Relaxed structures from a DFT study of one Ag atom on free-standing monolayer 1H-WS2 with a vacancy of one W and three of its S neighbours (cut from the upper face)

They can include metastable forms and reference structures, such as a clean host or a free molecule. Learned potentials proposed many of the starting structures, and made any amorphous part.

A slab (2 S and 1 W atoms), relaxed in r2SCAN+rVV10:
3
Lattice="3.1701 0 0 -1.5851 2.7454 0 0 0 17" pbc="T T F"
S 1.585 0.915 6.938
W 0 1.83 8.5
S 1.585 0.915 10.062

A slab (51 S and 26 W atoms), relaxed in r2SCAN+rVV10:
77
Lattice="14.2655 8.2362 0 -14.2655 8.2362 0 0 0 17" pbc="T T F"
S -3.197 1.845 6.873
S 3.192 1.845 6.873
S -1.62 4.64 6.898
S 1.616 4.64 6.898
S -9.441 7.318 6.898
S 9.436 7.318 6.898
S -3.212 12.752 6.898
S -0.002 12.784 6.873
S 3.207 12.752 6.898
S -7.9 4.56 6.983
S -4.761 4.571 6.99
S 4.756 4.571 6.99
S 7.896 4.56 6.983
S -6.321 7.315 6.998
S -3.177 7.343 6.998
S 3.173 7.343 6.998
S 6.317 7.315 6.998
S -0.002 7.353 6.983
S -7.93 10.073 6.99
S -4.773 10.052 6.998
S -1.581 10.067 6.99
S 1.576 10.067 6.99
S 4.769 10.052 6.998
S 7.926 10.073 6.99
S -0.002 1.681 7.21
S -12.812 7.396 7.21
S 12.807 7.396 7.209
W -1.591 2.809 8.367
W 1.587 2.809 8.367
W -11.041 8.209 8.367
W 11.037 8.209 8.367
W -1.64 13.692 8.367
W 1.635 13.692 8.367
W -4.72 2.724 8.528
W 4.716 2.725 8.528
W -9.519 5.495 8.5
W -3.168 5.499 8.544
W -0.002 5.483 8.5
W 3.163 5.499 8.544
W 9.515 5.495 8.5
W -7.923 8.228 8.544
W 7.918 8.228 8.544
W -3.182 10.982 8.544
W -0.002 11.025 8.528
W 3.177 10.982 8.544
W -6.333 5.485 8.558
W 6.329 5.485 8.558
W -4.757 8.237 8.573
W -1.587 8.248 8.558
W 1.583 8.248 8.558
W 4.753 8.237 8.573
W -6.352 10.977 8.558
W 6.348 10.977 8.558
S -2.972 1.715 10.008
S 2.968 1.715 10.008
S -1.554 4.518 10.048
S 1.55 4.518 10.048
S -9.579 7.322 10.048
S 9.575 7.322 10.048
S -3.138 12.87 10.048
S 3.134 12.87 10.048
S -0.002 13.044 10.008
S -4.731 4.547 10.107
S 4.727 4.547 10.107
S -7.948 4.588 10.099
S 7.944 4.588 10.099
S -6.352 7.315 10.127
S -3.162 7.316 10.127
S -0.002 7.298 10.099
S 3.158 7.316 10.127
S 6.348 7.315 10.127
S -7.966 10.059 10.107
S -4.758 10.079 10.127
S -1.575 10.104 10.107
S 1.571 10.104 10.107
S 4.753 10.079 10.127
S 7.961 10.059 10.107

A slab (51 S and 26 W atoms), relaxed in r2SCAN+rVV10:
77
Lattice="14.2655 8.2362 0 -14.2655 8.2362 0 0 0 17" pbc="T T F"
S -3.09 1.839 6.905
S 4.723 4.535 6.9
S -4.763 4.566 6.903
S -1.562 4.558 6.922
S -6.36 7.314 6.898
S -3.172 7.316 6.891
S -0.001 7.287 6.922
S 3.159 7.298 6.898
S 6.344 7.312 6.88
S 9.558 7.362 6.879
S -7.971 10.049 6.9
S -4.756 10.065 6.88
S -1.577 10.062 6.9
S 1.578 10.055 6.903
S 4.755 10.058 6.891
S 7.931 10.066 6.9
S -6.328 12.813 6.875
S -3.106 12.824 6.879
S 3.171 12.832 6.921
S 6.315 12.82 6.922
S 0.052 12.868 6.905
S 1.551 4.501 6.962
S -9.587 7.32 6.962
S -11.305 9.94 6.991
S -1.163 15.795 7.591
W 6.338 5.478 8.436
W -4.762 8.237 8.45
W 4.757 8.221 8.45
W 11.095 8.245 8.447
W -6.347 10.978 8.436
W -4.722 13.74 8.434
W -1.572 13.714 8.447
W -1.62 2.792 8.535
W -6.346 5.487 8.47
W -3.178 5.495 8.461
W -0.008 5.464 8.504
W 3.163 5.479 8.472
W -7.934 8.227 8.472
W -1.592 8.23 8.462
W 1.584 8.224 8.469
W 7.93 8.226 8.454
W -9.557 10.948 8.476
W -3.172 10.982 8.454
W -0.002 10.985 8.465
W 3.175 10.964 8.461
W 6.337 10.97 8.463
W 9.517 10.969 8.466
W 1.613 13.664 8.534
W 4.733 13.724 8.503
W 1.563 2.774 8.627
W -11.076 8.194 8.627
S -0.067 1.598 9.686
S 1.355 15.607 9.685
S -4.762 4.564 10.024
S 4.769 4.557 10.013
S -6.334 7.322 10.026
S -3.184 7.328 10.022
S -0.009 7.324 10.037
S 3.179 7.317 10.026
S 6.346 7.3 10.007
S 9.541 7.304 10.012
S 4.759 10.042 10.022
S -7.929 10.078 10.013
S -4.765 10.073 10.007
S -1.592 10.065 10.02
S 1.577 10.057 10.023
S 7.925 10.052 10.021
S -6.324 12.815 9.985
S -3.164 12.838 10.011
S 6.344 12.794 10.037
S -1.632 4.577 10.073
S 1.602 4.601 10.106
S -9.474 7.314 10.106
S 11.091 10.006 10.052
S -11.099 10.058 10.125
S -0.049 12.83 10.052
S 3.153 12.762 10.073

A slab (1 Ag, 51 S and 26 W atoms, net moment 1 μB), relaxed in r2SCAN+rVV10:
78
Lattice="14.2655 8.2362 0 -14.2655 8.2362 0 0 0 17" pbc="T T F"
Ag -13.047 7.534 6.774
S -3.175 1.833 6.958
S -1.602 4.609 6.988
S 1.629 4.613 7.018
S 9.473 7.319 6.989
S -3.179 12.755 7.019
S -7.933 4.58 7.108
S -4.768 4.567 7.08
S 4.75 4.57 7.08
S -9.54 7.301 7.092
S -6.353 7.308 7.096
S -3.183 7.327 7.074
S 0.002 7.347 7.062
S 3.178 7.344 7.083
S 6.328 7.329 7.075
S -11.108 10.009 7.062
S -4.772 10.048 7.084
S -7.942 10.058 7.082
S -1.583 10.074 7.08
S 1.584 10.084 7.082
S 4.759 10.083 7.096
S 7.926 10.081 7.08
S -6.361 12.797 7.063
S 3.171 12.847 7.092
S 0.042 12.85 7.062
S 0.088 1.658 7.31
S -1.388 15.569 7.321
W -1.562 2.77 8.46
W 1.589 2.829 8.549
W 11.085 8.204 8.461
W -4.709 2.718 8.612
W 4.734 2.739 8.64
W -3.161 5.483 8.623
W 0.005 5.483 8.59
W 3.169 5.508 8.642
W 6.335 5.494 8.632
W -1.591 8.238 8.632
W 7.936 8.232 8.623
W 1.584 8.25 8.641
W -6.353 10.975 8.641
W -3.186 10.973 8.642
W -0.005 11.003 8.64
W -4.746 13.727 8.591
W -1.653 13.679 8.552
W -9.528 5.501 8.665
W -6.336 5.481 8.661
W -11.119 8.216 8.66
W -7.941 8.234 8.651
W -4.763 8.226 8.653
W 4.76 8.248 8.653
W 3.164 10.996 8.651
W 6.35 10.983 8.661
W 1.587 13.756 8.659
S -12.946 7.475 9.908
S -2.962 1.711 10.092
S -1.546 4.498 10.127
S 9.597 7.326 10.128
S 3.057 1.852 10.182
S -4.718 4.537 10.194
S -7.925 4.575 10.227
S 1.546 4.575 10.18
S 4.751 4.574 10.2
S 7.938 4.591 10.178
S -9.549 7.348 10.22
S -6.348 7.315 10.22
S -3.162 7.301 10.201
S -0.007 7.301 10.178
S 3.166 7.332 10.211
S 6.361 7.323 10.201
S -7.948 10.072 10.207
S -4.767 10.064 10.211
S -1.586 10.07 10.2
S 1.569 10.083 10.207
S 4.756 10.076 10.22
S 7.976 10.053 10.195
S -3.19 12.844 10.182
S 3.126 12.832 10.22
S -0.074 12.897 10.184

A slab (1 Ag, 51 S and 26 W atoms, net moment 1 μB), relaxed in r2SCAN+rVV10:
78
Lattice="14.2655 8.2362 0 -14.2655 8.2362 0 0 0 17" pbc="T T F"
Ag -1.17 0.676 6.029
S -3.15 1.818 7.734
S -4.769 4.567 7.835
S -1.603 4.592 7.754
S 1.616 4.591 7.762
S 4.751 4.567 7.814
S -9.552 7.305 7.83
S -6.352 7.307 7.834
S -3.182 7.321 7.818
S 0.001 7.338 7.803
S 3.178 7.337 7.817
S 6.334 7.331 7.818
S 9.487 7.328 7.754
S -11.11 9.997 7.799
S -7.937 10.056 7.817
S -4.765 10.051 7.817
S -1.58 10.074 7.814
S 1.588 10.081 7.817
S 4.761 10.083 7.834
S 7.925 10.082 7.835
S -6.355 12.801 7.803
S -3.169 12.776 7.762
S 0.052 12.858 7.799
S 3.163 12.855 7.83
S -7.944 4.586 7.859
S 0.048 1.629 8.103
S -1.387 15.616 8.104
W -1.571 2.782 9.268
W 1.592 2.807 9.297
W 0.003 5.48 9.338
W 11.07 8.205 9.268
W -4.745 13.73 9.338
W -1.635 13.689 9.298
W -4.72 2.725 9.372
W 4.737 2.735 9.372
W -9.544 5.51 9.411
W -6.342 5.487 9.408
W -3.162 5.484 9.377
W 3.166 5.499 9.374
W 6.335 5.492 9.37
W -11.11 8.224 9.406
W -7.939 8.233 9.386
W -4.762 8.23 9.39
W -1.589 8.239 9.37
W 1.586 8.246 9.375
W 4.756 8.245 9.39
W 7.935 8.232 9.377
W -6.348 10.975 9.375
W -3.18 10.981 9.374
W 0 11.002 9.372
W 3.166 10.995 9.386
W 6.342 10.984 9.408
W 1.588 13.744 9.406
S -13.097 7.561 10.331
S -2.99 1.726 10.879
S 3.065 1.848 10.925
S -4.73 4.546 10.948
S -1.545 4.528 10.904
S 1.551 4.564 10.917
S 4.75 4.568 10.933
S 7.936 4.585 10.918
S -3.163 7.312 10.942
S -0.003 7.306 10.918
S 3.164 7.323 10.944
S 6.351 7.319 10.942
S 9.571 7.31 10.904
S -7.943 10.073 10.939
S -4.76 10.07 10.944
S -1.582 10.074 10.933
S 1.57 10.078 10.939
S 7.963 10.059 10.948
S -3.177 12.846 10.917
S -0.068 12.893 10.925
S -7.938 4.583 10.971
S -6.349 7.323 10.961
S -9.559 7.367 10.967
S 4.748 10.072 10.961
S 3.106 12.831 10.967

A slab (1 Ag, 51 S and 26 W atoms, net moment 1 μB), relaxed in r2SCAN+rVV10:
78
Lattice="14.2655 8.2362 0 -14.2655 8.2362 0 0 0 17" pbc="T T F"
S -3.151 1.83 6.848
S 9.454 7.308 6.842
S -4.759 4.575 6.946
S -1.591 4.591 6.87
S 1.619 4.558 6.907
S 4.745 4.566 6.941
S -3.175 7.331 6.931
S 0.008 7.334 6.92
S 3.175 7.331 6.932
S 6.326 7.327 6.924
S -11.114 9.999 6.937
S -7.941 10.059 6.947
S -4.764 10.056 6.935
S -1.572 10.086 6.922
S 1.592 10.09 6.931
S 4.768 10.085 6.945
S 7.936 10.091 6.936
S -6.367 12.794 6.914
S -3.184 12.778 6.878
S 0.074 12.893 6.923
S 3.186 12.86 6.946
S -1.541 15.535 6.934
S -7.932 4.595 6.975
S -9.556 7.317 6.969
S -6.351 7.316 6.956
S 0.06 1.479 7.422
W 11.067 8.192 8.331
W -1.541 2.779 8.37
W 9.507 5.492 8.445
W -1.641 13.744 8.392
W -4.704 2.727 8.478
W 4.74 2.743 8.511
W 1.609 2.781 8.464
W -9.528 5.509 8.539
W -6.33 5.491 8.525
W -3.156 5.493 8.49
W 0.007 5.477 8.464
W 3.169 5.502 8.504
W 6.335 5.494 8.487
W -7.934 8.236 8.517
W -4.755 8.237 8.507
W -1.581 8.249 8.483
W 4.758 8.245 8.499
W 7.931 8.237 8.473
W 1.59 8.25 8.489
W -6.345 10.979 8.497
W -3.17 10.986 8.485
W 0.003 11.018 8.482
W 3.176 10.998 8.499
W 6.355 10.987 8.517
W 1.638 13.738 8.546
W -11.097 8.246 8.557
S 1.248 15.726 9.606
S -1.548 4.526 10.015
S 7.936 4.59 10.037
S 0.001 7.313 10.033
S 9.564 7.317 9.99
S 11.284 9.956 9.977
S -1.573 10.086 10.046
S 1.571 10.087 10.049
S -3.175 12.862 10.016
S -0.064 12.906 10.025
S 3.098 1.857 10.087
S -4.715 4.549 10.059
S -7.918 4.578 10.089
S 1.556 4.575 10.055
S 4.757 4.584 10.063
S -6.335 7.326 10.081
S -3.153 7.321 10.057
S 3.167 7.334 10.062
S 6.356 7.326 10.05
S -9.54 7.364 10.103
S -7.931 10.079 10.068
S -4.749 10.078 10.06
S 4.761 10.071 10.069
S 7.975 10.057 10.05
S 3.141 12.81 10.1
Ag 13.042 7.663 10.158

A slab (1 Ag, 51 S and 26 W atoms, net moment 1 μB), relaxed in r2SCAN+rVV10:
78
Lattice="14.2655 8.2362 0 -14.2655 8.2362 0 0 0 17" pbc="T T F"
S 0.046 1.821 6.844
S -1.61 4.633 6.834
S 9.445 7.308 6.834
S 11.1 10.06 6.834
S -1.557 15.517 6.847
S 4.73 4.543 6.939
S 1.619 4.618 6.857
S -3.187 7.335 6.942
S 3.172 7.345 6.947
S 6.317 7.323 6.942
S 0.003 7.374 6.914
S -4.778 10.047 6.947
S -1.572 10.1 6.939
S -6.388 12.778 6.914
S -3.193 12.756 6.858
S -4.77 4.565 6.957
S -9.571 7.269 7.013
S -6.364 7.3 6.984
S -11.135 9.923 6.972
S -7.965 10.032 6.959
S 1.592 10.113 6.959
S 4.758 10.091 6.984
S 7.924 10.079 6.957
S 6.329 12.815 7.02
S 0.101 12.912 6.972
S 3.181 12.884 7.013
W -1.517 2.806 8.313
Ag -14.11 8.149 8.3
W 11.074 8.141 8.314
W 1.505 2.811 8.361
W 0.001 5.499 8.43
W -4.765 13.717 8.43
W -1.686 13.758 8.361
W 4.709 2.721 8.508
W -3.156 5.479 8.486
W 3.152 5.491 8.492
W 6.317 5.479 8.49
W -7.948 8.222 8.548
W -4.762 8.232 8.523
W 4.752 8.239 8.523
W 7.939 8.224 8.486
W -1.589 8.257 8.49
W 1.582 8.261 8.503
W 9.565 10.946 8.482
W -6.367 10.966 8.503
W -3.183 10.992 8.492
W -0.005 11.028 8.508
W 3.168 11.003 8.548
W -6.325 5.476 8.554
W -11.098 8.147 8.625
W 6.357 10.97 8.555
W 4.752 13.725 8.604
W 1.658 13.768 8.625
S 11.328 9.928 9.914
S 3.002 1.861 10.038
S -1.521 4.507 9.989
S 1.514 4.544 10.012
S 7.928 4.584 10.033
S -0.009 7.309 10.032
S 9.598 7.294 9.99
S -3.182 12.884 10.013
S -0.114 12.936 10.038
S -4.694 4.526 10.072
S 4.728 4.562 10.059
S -6.33 7.32 10.105
S -3.152 7.308 10.061
S 3.151 7.314 10.07
S 6.357 7.306 10.061
S 7.995 10.033 10.072
S -7.963 10.077 10.081
S -4.762 10.081 10.07
S -1.59 10.091 10.059
S 1.554 10.088 10.081
S 4.758 10.053 10.105
S 6.374 12.788 10.137
S 1.481 15.614 10.097
S -9.504 7.342 10.166
S 3.152 12.791 10.166

A slab (1 Ag, 51 S and 26 W atoms, net moment 1 μB), relaxed in r2SCAN+rVV10:
78
Lattice="14.2655 8.2362 0 -14.2655 8.2362 0 0 0 17" pbc="T T F"
S -0.001 1.984 6.794
S -1.615 4.662 6.947
S 1.613 4.661 6.947
S -11.08 10.07 6.939
S 11.079 10.07 6.94
S -9.444 7.303 6.98
S 9.443 7.303 6.981
S -0.001 7.37 7.048
S -3.208 12.75 6.984
S 3.207 12.749 6.983
S -0.001 12.78 6.956
S -4.758 4.562 7.053
S 4.756 4.561 7.053
S -6.321 7.306 7.076
S -3.176 7.338 7.072
S 3.175 7.338 7.072
S 6.32 7.305 7.076
S -4.769 10.045 7.079
S 4.768 10.044 7.078
S -7.926 10.054 7.063
S -1.581 10.066 7.071
S 1.58 10.066 7.071
S 7.925 10.054 7.063
S -6.369 12.784 7.061
S 6.368 12.784 7.06
S -1.467 15.623 7.233
S 1.467 15.623 7.23
W -1.546 2.793 8.39
W 1.545 2.792 8.389
W -0.001 5.491 8.548
W -11.05 8.181 8.455
W 11.049 8.18 8.456
W -1.637 13.692 8.458
W 1.636 13.692 8.458
W -6.326 5.472 8.631
W -3.161 5.481 8.603
W 3.159 5.481 8.603
W 6.325 5.472 8.631
W -7.928 8.215 8.622
W -4.755 8.226 8.65
W -1.585 8.243 8.634
W 1.584 8.243 8.633
W 4.754 8.226 8.649
W 7.926 8.215 8.622
W -9.551 10.949 8.587
W 9.55 10.949 8.588
W -6.354 10.963 8.635
W -3.179 10.979 8.627
W 0 11.019 8.609
W 3.178 10.979 8.626
W 6.353 10.963 8.635
W -4.752 13.72 8.583
W 4.751 13.72 8.582
Ag 0.002 0.454 8.985
S -2.97 1.731 10.048
S 2.969 1.731 10.048
S -1.53 4.484 10.089
S 1.528 4.483 10.088
S -9.583 7.307 10.135
S 9.581 7.307 10.136
S -3.14 12.865 10.137
S 3.14 12.865 10.136
S 0 13.032 10.094
S -4.719 4.529 10.173
S 4.718 4.529 10.173
S -6.351 7.302 10.202
S -3.156 7.294 10.197
S 0 7.288 10.17
S 3.155 7.294 10.196
S 6.349 7.302 10.202
S -7.975 10.048 10.18
S 7.974 10.048 10.18
S -4.757 10.067 10.206
S -1.573 10.096 10.188
S 1.573 10.096 10.188
S 4.756 10.067 10.205
S -6.329 12.81 10.177
S 6.328 12.81 10.176

A slab (1 Ag, 51 S and 26 W atoms, net moment 1 μB), relaxed in r2SCAN+rVV10:
78
Lattice="14.2655 8.2362 0 -14.2655 8.2362 0 0 0 17" pbc="T T F"
S -3.175 1.833 6.841
S 3.164 1.84 6.836
S -12.624 7.288 6.815
S -9.44 7.303 6.85
S -0.012 12.812 6.836
S 3.221 12.76 6.85
S -7.89 4.555 6.933
S -4.755 4.565 6.948
S -1.617 4.631 6.86
S 1.603 4.643 6.856
S 4.74 4.578 6.94
S 7.883 4.563 6.933
S -6.327 7.313 6.948
S -3.182 7.341 6.949
S 6.316 7.321 6.949
S 9.446 7.321 6.86
S -0.011 7.363 6.933
S 3.166 7.351 6.948
S -7.947 10.074 6.933
S -4.783 10.055 6.948
S -1.594 10.078 6.94
S 1.568 10.081 6.933
S 4.769 10.058 6.948
S 7.934 10.071 6.948
S -3.22 12.762 6.856
S 0.015 1.634 7.211
S -1.408 15.642 7.211
W -1.571 2.807 8.339
W 1.551 2.833 8.346
W -11.074 8.191 8.31
W 11.049 8.193 8.339
W -1.678 13.713 8.346
W 1.635 13.73 8.31
W -9.509 5.489 8.448
W -4.713 2.721 8.488
W 4.701 2.729 8.473
W -6.331 5.483 8.512
W -3.167 5.499 8.501
W -0.008 5.496 8.456
W 3.152 5.508 8.498
W 6.317 5.489 8.507
W 9.501 5.495 8.456
W -7.935 8.232 8.486
W -4.764 8.238 8.521
W 4.749 8.243 8.521
W 7.919 8.229 8.501
W -1.595 8.257 8.507
W 1.575 8.262 8.506
W -6.368 10.977 8.506
W -3.195 10.988 8.498
W -0.013 11.036 8.473
W 3.168 10.992 8.486
W 6.351 10.977 8.512
S -2.963 1.71 9.97
S 2.965 1.728 9.953
S -1.552 4.528 10.012
S 1.538 4.546 10.019
S 7.925 4.586 10.049
S -9.583 7.319 9.99
S -0.009 7.316 10.049
S 9.567 7.316 10.012
S -3.169 12.867 10.019
S 3.135 12.876 9.99
S -0.014 13.039 9.953
S -4.73 4.547 10.064
S -7.942 4.585 10.055
S 4.715 4.55 10.057
S -6.362 7.319 10.073
S -3.168 7.322 10.078
S 3.15 7.33 10.076
S 6.34 7.318 10.078
S -7.982 10.061 10.053
S -4.773 10.079 10.076
S -1.583 10.113 10.057
S 1.561 10.118 10.053
S 4.746 10.086 10.073
S 7.963 10.059 10.064
Ag -12.951 7.477 10.185

A slab (51 S and 26 W atoms), relaxed in r2SCAN+rVV10:
77
Lattice="14.2655 8.2362 0 -14.2655 8.2362 0 0 0 17" pbc="T T F"
S -1.606 4.604 6.893
S 1.628 4.58 6.927
S 9.471 7.317 6.894
S -11.095 10.009 6.948
S 11.095 10.062 6.875
S -3.155 12.765 6.928
S 0.045 12.832 6.95
S -4.772 4.56 6.987
S 4.758 4.567 6.976
S -9.545 7.307 6.989
S -6.35 7.303 6.993
S -3.183 7.32 6.974
S 0.005 7.327 6.963
S 3.18 7.33 6.978
S 6.33 7.325 6.974
S -4.762 10.046 6.978
S -7.929 10.055 6.979
S -1.58 10.06 6.977
S 1.588 10.068 6.98
S 4.761 10.076 6.994
S 7.925 10.081 6.987
S -6.347 12.797 6.963
S 3.16 12.841 6.99
S 6.32 12.818 7.015
S 0.063 1.601 7.314
S -1.357 15.61 7.319
W -1.566 2.778 8.372
W 11.073 8.197 8.373
W 1.616 2.795 8.466
W -3.167 5.482 8.528
W 0.005 5.467 8.496
W 3.175 5.498 8.539
W 6.343 5.49 8.53
W -7.934 8.228 8.546
W -1.588 8.227 8.531
W 1.588 8.233 8.538
W 7.93 8.23 8.528
W -9.521 10.972 8.535
W -6.341 10.973 8.538
W -3.178 10.967 8.54
W -0.001 10.987 8.536
W 3.168 10.985 8.547
W 9.554 10.951 8.524
W -4.736 13.727 8.497
W -1.616 13.667 8.468
W -6.342 5.481 8.564
W -11.099 8.248 8.554
W -4.761 8.224 8.55
W 4.759 8.239 8.551
W 6.344 10.98 8.564
W 1.568 13.716 8.556
W 4.718 13.743 8.567
S 1.161 15.797 9.412
S -1.555 4.504 10.038
S 9.583 7.323 10.038
S 11.301 9.943 10.009
S 3.087 1.842 10.095
S -4.726 4.538 10.1
S 1.558 4.561 10.078
S 4.76 4.569 10.097
S -6.347 7.315 10.12
S -3.163 7.301 10.102
S -0.003 7.289 10.078
S 3.169 7.319 10.109
S 6.357 7.317 10.102
S -9.561 7.365 10.122
S -7.934 10.069 10.1
S -4.759 10.061 10.109
S -1.582 10.057 10.098
S 1.574 10.065 10.101
S 4.753 10.068 10.121
S 7.968 10.052 10.1
S -6.319 12.822 10.078
S -3.176 12.834 10.08
S 3.103 12.826 10.122
S 6.325 12.816 10.125
S -0.056 12.87 10.097
